Relaxed surfaces of Pd3Ag (I4/mmm)

Miller indices refer to the conventional cell with roughly a = 4.0 Å, c = 15.8 Å. A slab's termination, or an adsorbate's site, needn't be the most stable one. Unless it was free, the lattice is the bulk crystal's, which may come from another functional.

A (114) slab (10 Ag and 30 Pd atoms, net moment 6.9 μB), relaxed in r2SCAN:
40
Lattice="5.5671 0 0 2.7835 9.7289 0 0 0 23.5425" pbc="T T F"
Ag 2.784 1.644 7.114
Ag 2.784 6.497 7.121
Pd 5.567 1.622 7.239
Pd 5.567 6.523 7.245
Pd 4.18 8.931 7.241
Pd 6.954 8.931 7.241
Pd 1.371 4.066 7.258
Pd 4.196 4.066 7.258
Pd 2.784 0.044 9.482
Ag 5.567 0.044 9.503
Pd 1.403 2.47 9.494
Pd 4.164 2.47 9.494
Pd 2.784 4.925 9.487
Ag 5.567 4.909 9.513
Pd 4.168 7.336 9.492
Pd 6.966 7.336 9.492
Pd 1.396 0.882 11.771
Pd 4.171 0.882 11.771
Ag 2.784 3.318 11.773
Pd 5.567 3.32 11.78
Pd 4.175 5.747 11.771
Pd 6.959 5.747 11.771
Pd 2.784 8.174 11.763
Ag 5.567 8.176 11.769
Ag 5.567 1.721 14.04
Ag 2.784 6.585 14.03
Pd 4.186 9.024 14.049
Pd 6.948 9.024 14.049
Pd 2.784 1.721 14.061
Pd 1.385 4.158 14.051
Pd 4.182 4.158 14.051
Pd 5.567 6.569 14.056
Pd 5.567 0.143 16.304
Pd 1.396 2.563 16.302
Pd 4.171 2.563 16.302
Pd 2.784 4.97 16.297
Pd 4.154 7.428 16.284
Pd 6.98 7.428 16.284
Ag 2.784 0.12 16.429
Ag 5.567 4.997 16.421

A (001) slab (4 Ag and 12 Pd atoms, net moment 2 μB), relaxed in r2SCAN with the first 8 atoms held:
16
Lattice="3.9365 0 0 0 3.9365 0 0 0 28.3625" pbc="T T F"
Pd 1.968 0 11.189
Pd 0 1.968 11.189
Ag 0 0 13.184
Pd 1.968 1.968 13.174
Pd 1.968 0 15.179
Pd 0 1.968 15.179
Pd 0 0 17.183
Ag 1.968 1.968 17.173
Pd 1.968 0 7.248
Pd 0 1.968 7.248
Ag 0 0 9.206
Pd 1.968 1.968 9.21
Pd 1.968 0 19.164
Pd 0 1.968 19.164
Pd 0 0 21.066
Ag 1.968 1.968 21.208

A (116) slab (24 Ag and 72 Pd atoms, net moment 15.2 μB), relaxed in r2SCAN:
96
Lattice="5.5671 0 0 0 23.0991 0 0 0 25.9375" pbc="T T F"
Pd 1.388 3.866 7.364
Pd 4.179 3.866 7.364
Ag 2.784 6.241 7.656
Ag 2.784 17.757 7.724
Pd 0 6.217 7.801
Pd 0 17.906 7.775
Pd 1.383 8.56 8.235
Pd 4.184 8.56 8.235
Pd 1.395 20.163 8.205
Pd 4.172 20.163 8.205
Ag 0 22.539 8.485
Ag 0 10.959 8.558
Pd 2.784 22.486 8.625
Pd 2.784 10.903 8.689
Pd 1.404 1.769 9.049
Pd 4.163 1.769 9.049
Pd 1.412 13.282 9.184
Pd 4.155 13.282 9.184
Ag 0 15.677 9.43
Pd 2.784 15.659 9.588
Ag 0 4.151 9.693
Pd 2.784 4.191 9.671
Pd 1.39 18.051 10.107
Pd 4.177 18.051 10.107
Pd 1.399 6.544 10.15
Pd 4.168 6.544 10.15
Pd 0 20.471 10.546
Pd 0 8.923 10.595
Ag 2.784 8.916 10.62
Ag 2.784 20.458 10.57
Pd 1.379 22.85 10.974
Pd 4.188 22.85 10.974
Pd 1.379 11.29 11.058
Pd 4.188 11.29 11.058
Pd 0 2.116 11.501
Ag 2.784 2.12 11.478
Pd 0 13.703 11.529
Ag 2.784 13.675 11.568
Pd 1.378 16.044 11.978
Pd 4.189 16.044 11.978
Pd 1.394 4.513 12.051
Pd 4.173 4.513 12.051
Ag 0 6.902 12.542
Pd 2.784 6.896 12.544
Ag 0 18.43 12.487
Pd 2.784 18.428 12.472
Pd 1.386 20.819 12.938
Pd 4.181 20.819 12.938
Pd 1.386 9.279 12.999
Pd 4.181 9.279 12.999
Ag 0 0.097 13.395
Pd 2.784 0.103 13.393
Ag 0 11.667 13.45
Pd 2.784 11.67 13.466
Pd 1.394 2.485 13.887
Pd 4.173 2.485 13.887
Pd 1.378 14.053 13.96
Pd 4.189 14.053 13.96
Pd 0 4.882 14.437
Pd 0 16.395 14.409
Ag 2.784 16.423 14.37
Ag 2.784 4.879 14.46
Pd 1.379 18.807 14.88
Pd 4.188 18.807 14.88
Pd 1.379 7.248 14.963
Pd 4.188 7.248 14.963
Pd 0 21.174 15.342
Ag 2.784 21.181 15.318
Pd 0 9.627 15.391
Ag 2.784 9.64 15.367
Pd 1.399 0.455 15.787
Pd 4.168 0.455 15.787
Pd 1.39 12.046 15.83
Pd 4.177 12.046 15.83
Ag 0 2.847 16.244
Pd 2.784 2.807 16.267
Pd 2.784 14.439 16.35
Ag 0 14.421 16.507
Pd 1.412 16.816 16.754
Pd 4.155 16.816 16.754
Pd 1.404 5.229 16.889
Pd 4.163 5.229 16.889
Pd 2.784 19.195 17.249
Pd 2.784 7.611 17.313
Ag 0 19.138 17.38
Ag 0 7.558 17.452
Pd 1.395 9.935 17.732
Pd 4.172 9.935 17.732
Pd 1.383 21.538 17.703
Pd 4.184 21.538 17.703
Pd 0 0.781 18.137
Pd 0 12.192 18.163
Ag 2.784 12.34 18.214
Ag 2.784 0.757 18.281
Pd 1.388 3.133 18.573
Pd 4.179 3.133 18.573

A (112) slab (16 Ag and 48 Pd atoms, net moment 10.1 μB), relaxed in r2SCAN:
64
Lattice="5.5671 0 0 0 16.9005 0 0 0 24.9128" pbc="T T F"
Pd 1.395 4.084 7.365
Pd 4.172 4.084 7.365
Ag 2.784 1.75 7.788
Pd 0 1.786 7.923
Ag 2.784 10.327 7.862
Pd 0 10.269 7.999
Pd 1.401 7.999 8.568
Pd 4.166 7.999 8.568
Pd 1.393 16.399 8.564
Pd 4.174 16.399 8.564
Ag 0 14.06 9.048
Ag 0 5.685 9.109
Pd 2.784 5.697 9.116
Pd 2.784 14.113 9.181
Pd 1.399 11.793 9.788
Pd 4.168 11.793 9.788
Pd 1.4 3.286 9.863
Pd 4.167 3.286 9.863
Ag 0 0.936 10.524
Pd 2.784 0.94 10.494
Ag 0 9.427 10.545
Pd 2.784 9.442 10.509
Pd 1.392 7.071 11.148
Pd 4.175 7.071 11.148
Pd 1.387 15.503 11.151
Pd 4.18 15.503 11.151
Ag 2.784 4.742 11.785
Pd 0 4.751 11.781
Pd 0 13.187 11.765
Ag 2.784 13.177 11.794
Pd 1.397 2.386 12.448
Pd 4.171 2.386 12.448
Pd 1.397 10.847 12.465
Pd 4.171 10.847 12.465
Pd 0 0.046 13.148
Ag 2.784 0.056 13.119
Pd 0 8.482 13.131
Ag 2.784 8.49 13.127
Pd 1.392 6.162 13.765
Pd 4.175 6.162 13.765
Pd 1.387 14.63 13.762
Pd 4.18 14.63 13.762
Ag 0 3.806 14.368
Pd 2.784 3.791 14.403
Ag 0 12.296 14.388
Pd 2.784 12.293 14.419
Pd 1.399 1.44 15.125
Pd 4.168 1.44 15.125
Pd 1.4 9.947 15.05
Pd 4.167 9.947 15.05
Pd 2.784 16.02 15.731
Ag 0 7.548 15.804
Pd 2.784 7.535 15.797
Ag 0 16.073 15.864
Pd 1.401 5.234 16.345
Pd 4.166 5.234 16.345
Pd 1.393 13.735 16.349
Pd 4.174 13.735 16.349
Pd 0 2.964 16.914
Pd 0 11.447 16.99
Ag 2.784 2.905 17.051
Ag 2.784 11.483 17.125
Pd 1.395 9.149 17.548
Pd 4.172 9.149 17.548
